Relaxed point defects in MgHg2Te3 (Cc)

Each is one defect in a periodic cell, named by the atoms that it adds and removes. Nearby atoms may have rearranged, and its site needn't be the most stable one. Unless it was free, the lattice is the bulk crystal's, which may come from another functional.

One interstitial F atom (FHg16Mg8Te24, charge +1), loosely relaxed in HSE06:
49
Lattice="-6.6553 -6.8823 7.5117 -6.6553 6.8823 7.5117 -9.2506 -6.8823 -7.5108" pbc="T T T"
Mg -10.643 -7.945 -3.796
Te -7.909 -3.419 -2.859
Te -11.932 -5.69 -2.822
Mg -11.958 -5.753 -0.067
Hg -11.843 -1.05 -0.07
Hg -4.29 -1.084 -0.05
Hg -7.951 -3.472 -0.013
Hg -11.853 -10.212 0.098
Hg -15.582 -2.719 0.36
Te -5.256 -3.549 0.842
Te -9.188 -1.081 0.837
Te -13.324 -7.953 0.881
Te -9.352 -5.708 0.915
Te -13.045 -3.394 0.995
Te -1.506 -0.845 0.961
Mg -13.26 -8.07 3.643
Mg -9.284 -1.219 3.597
Hg -13.49 1.085 3.615
Hg -17.195 -10.283 3.726
Hg -9.324 -5.732 3.748
Hg -5.264 -3.725 3.66
Hg -13.221 -3.369 3.851
Hg -5.34 0.879 3.856
Hg -9.461 3.296 3.899
Hg -17.209 -5.679 4.299
Te -6.691 -1.434 4.546
Te -10.785 0.921 4.483
Te -18.629 -8.026 4.594
Te -10.666 -8.05 4.659
Te -6.656 -5.921 4.669
Te -14.487 -5.776 4.684
Te -10.57 -3.418 4.717
Te -18.573 -3.336 4.701
Te -14.718 -1.177 4.692
Te -6.999 2.771 5.385
Mg -10.558 1.198 7.185
Mg -6.647 -5.631 7.422
Hg -6.758 -1.16 7.355
Mg -14.567 -5.66 7.481
Hg -14.623 -1.103 7.55
Hg -10.688 -3.338 7.569
Te -7.85 1.409 7.758
Te -19.931 -5.682 8.326
Te -11.901 -0.93 8.286
Te -7.989 -3.418 8.412
Te -12.008 -5.629 8.541
Te -15.859 -3.434 8.543
Mg -11.981 -1.182 11.019
F -12.766 -2.842 11.099
